Relaxed crystal structures

LaI2F (P63/mmc), relaxed in r2SCAN+D4:
{"group": "P6_3/mmc", "cell": {"a": 4.293, "c": 15.921}, "sites": [["La", "2b", 0, 0, 0.25], ["I", "4f", "1/3", "2/3", 0.6102], ["F", "2c", "1/3", "2/3", 0.25]]}

La2CI2 (P-3m1), relaxed in r2SCAN+D4:
{"group": "P-3m1", "cell": {"a": 4.111, "c": 10.963}, "sites": [["C", "1a", 0, 0, 0], ["La", "2d", "1/3", "2/3", 0.1311], ["I", "2d", "2/3", "1/3", 0.3368]]}

La2CCl2 (P-3m1), relaxed in r2SCAN+D4:
{"group": "P-3m1", "cell": {"a": 4.013, "c": 9.452}, "sites": [["C", "1a", 0, 0, 0], ["La", "2d", "1/3", "2/3", 0.155], ["Cl", "2d", "2/3", "1/3", 0.3428]]}

LaOI (R-3m), relaxed in r2SCAN+D4:
{"group": "R-3m", "cell": {"a": 4.149, "c": 33.072}, "sites": [["La", "6c", 0, 0, 0.1215], ["O", "6c", 0, 0, 0.1933], ["I", "6c", 0, 0, 0.3867]]}

LaYO2I2 (P4mm), relaxed in r2SCAN+D4:
{"group": "P4mm", "cell": {"a": 4.035, "c": 9.359}, "sites": [["O", "2c", 0.5, 0, 0], ["La", "1a", 0, 0, 0.1324], ["I", "1b", 0.5, 0.5, 0.338], ["Y", "1b", 0.5, 0.5, 0.8888], ["I", "1a", 0, 0, 0.6872]]}

LaLuO2I2 (P4mm), relaxed in r2SCAN+D4:
{"group": "P4mm", "cell": {"a": 3.991, "c": 9.37}, "sites": [["O", "2c", 0.5, 0, 0], ["La", "1a", 0, 0, 0.1347], ["I", "1b", 0.5, 0.5, 0.3415], ["Lu", "1b", 0.5, 0.5, 0.8933], ["I", "1a", 0, 0, 0.6924]]}

LaI3 (Cmcm), relaxed in r2SCAN+D4:
{"group": "Cmcm", "cell": {"a": 4.441, "b": 14.24, "c": 10.118}, "sites": [["La", "4c", 0, 0.2574, 0.25], ["I", "4c", 0, 0.9185, 0.25], ["I", "8f", 0, 0.3543, 0.9347]]}

LaYO2I2 (P4mm), relaxed in r2SCAN+rVV10:
{"group": "P4mm", "cell": {"a": 4.031, "c": 9.223}, "sites": [["O", "2c", 0.5, 0, 0], ["La", "1a", 0, 0, 0.1345], ["I", "1b", 0.5, 0.5, 0.3419], ["Y", "1b", 0.5, 0.5, 0.8872], ["I", "1a", 0, 0, 0.6835]]}
